Relaxed surfaces of YSc2P2S (Immm)

Miller indices refer to the conventional cell with roughly a = 3.8 Å, b = 11.3 Å, c = 5.3 Å. A slab's termination, or an adsorbate's site, needn't be the most stable one. Unless it was free, the lattice is the bulk crystal's, which may come from another functional.

A (001) slab (10 P, 5 S, 10 Sc and 5 Y atoms), relaxed in PBEsol:
30
Lattice="3.7829 0 0 0 11.3472 0 0 0 25.9591" pbc="T T F"
S 1.891 5.674 7.547
P 1.891 2.003 7.6
P 1.891 9.345 7.6
Y 0 0 7.672
Sc 0 3.761 7.856
Sc 0 7.586 7.856
S 0 0 10.286
Sc 1.891 1.911 10.348
Y 1.891 5.674 10.33
Sc 1.891 9.436 10.348
P 0 3.697 10.359
P 0 7.65 10.359
Y 0 0 12.98
P 1.891 1.973 12.98
Sc 0 3.754 12.98
S 1.891 5.674 12.98
Sc 0 7.593 12.98
P 1.891 9.374 12.98
Sc 1.891 1.911 15.611
P 0 3.697 15.6
Y 1.891 5.674 15.629
P 0 7.65 15.6
Sc 1.891 9.436 15.611
S 0 0 15.673
Sc 0 3.761 18.103
Sc 0 7.586 18.103
Y 0 0 18.287
P 1.891 2.003 18.359
S 1.891 5.674 18.412
P 1.891 9.345 18.359

A (130) slab (10 P, 5 S, 10 Sc and 5 Y atoms), relaxed in PBEsol:
30
Lattice="5.3295 0 0 -2.6648 8.0243 0 0 0 26.1217" pbc="T T F"
P 2.665 2.628 7.573
P 0 0.071 7.665
S 0 5.341 7.685
Y 2.665 5.364 7.795
Sc 2.665 0.044 7.854
Sc 0 2.638 7.887
P 0 7.971 10.347
S 0 2.673 10.414
Y 2.665 2.68 10.408
Sc 0 5.375 10.424
P 2.665 5.415 10.439
Sc 2.665 8.008 10.372
P 0 5.288 12.999
Sc 2.665 5.335 13.04
S 0 0 13.061
Y 2.665 0 13.061
Sc 0 2.689 13.081
P 2.665 2.737 13.123
Sc 0 0.016 15.75
P 0 2.609 15.682
Sc 2.665 2.65 15.697
Y 0 5.345 15.714
S 2.665 5.351 15.708
P 2.665 0.054 15.775
Sc 2.665 5.386 18.235
Y 0 2.661 18.327
Sc 0 7.981 18.268
S 2.665 2.683 18.436
P 0 5.396 18.549
P 2.665 7.953 18.457

A (150) slab (24 P, 12 S, 24 Sc and 12 Y atoms), relaxed in PBEsol:
72
Lattice="5.3295 0 0 0 22.0573 0 0 0 26.9766" pbc="T T F"
S 0 0.152 7.597
Y 2.665 0.268 7.79
P 0 13.783 8.232
P 2.665 2.771 8.329
Sc 2.665 13.872 8.423
Sc 0 2.653 8.5
P 0 5.199 8.806
P 2.665 16.293 8.845
Sc 0 16.18 9.143
Sc 2.665 5.177 9.166
S 2.665 7.777 9.571
S 0 18.799 9.571
Y 0 7.758 9.687
Y 2.665 18.811 9.736
P 0 10.4 10.174
Sc 0 21.426 10.235
P 2.665 21.482 10.278
Sc 2.665 10.286 10.37
Sc 0 12.91 10.705
P 2.665 12.9 10.745
P 0 1.906 10.885
Sc 2.665 1.96 10.926
Y 0 4.545 11.562
S 2.665 4.537 11.616
S 0 15.547 11.585
Y 2.665 15.562 11.593
Sc 2.665 7.14 12.226
Sc 0 18.191 12.214
P 0 7.181 12.266
P 2.665 18.211 12.288
P 0 20.735 12.74
Sc 0 9.735 12.785
P 2.665 9.679 12.779
Sc 2.665 20.778 12.806
S 0 12.328 13.427
Y 0 1.292 13.523
Y 2.665 12.331 13.454
S 2.665 1.294 13.55
P 0 3.943 14.198
Sc 2.665 3.887 14.192
Sc 0 14.902 14.17
P 2.665 14.944 14.237
P 2.665 6.442 14.71
P 0 17.468 14.688
Sc 0 6.482 14.75
Sc 2.665 17.489 14.763
S 0 9.085 15.361
Y 2.665 9.077 15.415
Y 0 20.117 15.383
S 2.665 20.132 15.391
Sc 0 11.662 16.051
P 2.665 11.716 16.092
P 0 0.723 16.231
Sc 2.665 0.712 16.271
Sc 0 3.336 16.607
P 0 14.198 16.699
Sc 2.665 14.253 16.742
P 2.665 3.222 16.803
Y 0 16.869 17.241
Y 2.665 5.864 17.29
S 0 5.845 17.405
S 2.665 16.88 17.406
Sc 0 8.446 17.811
Sc 2.665 19.5 17.834
P 0 19.386 18.131
P 2.665 8.424 18.17
Sc 2.665 10.969 18.477
P 0 10.851 18.647
Sc 0 21.808 18.554
P 2.665 21.896 18.745
Y 0 13.354 19.187
S 2.665 13.47 19.38
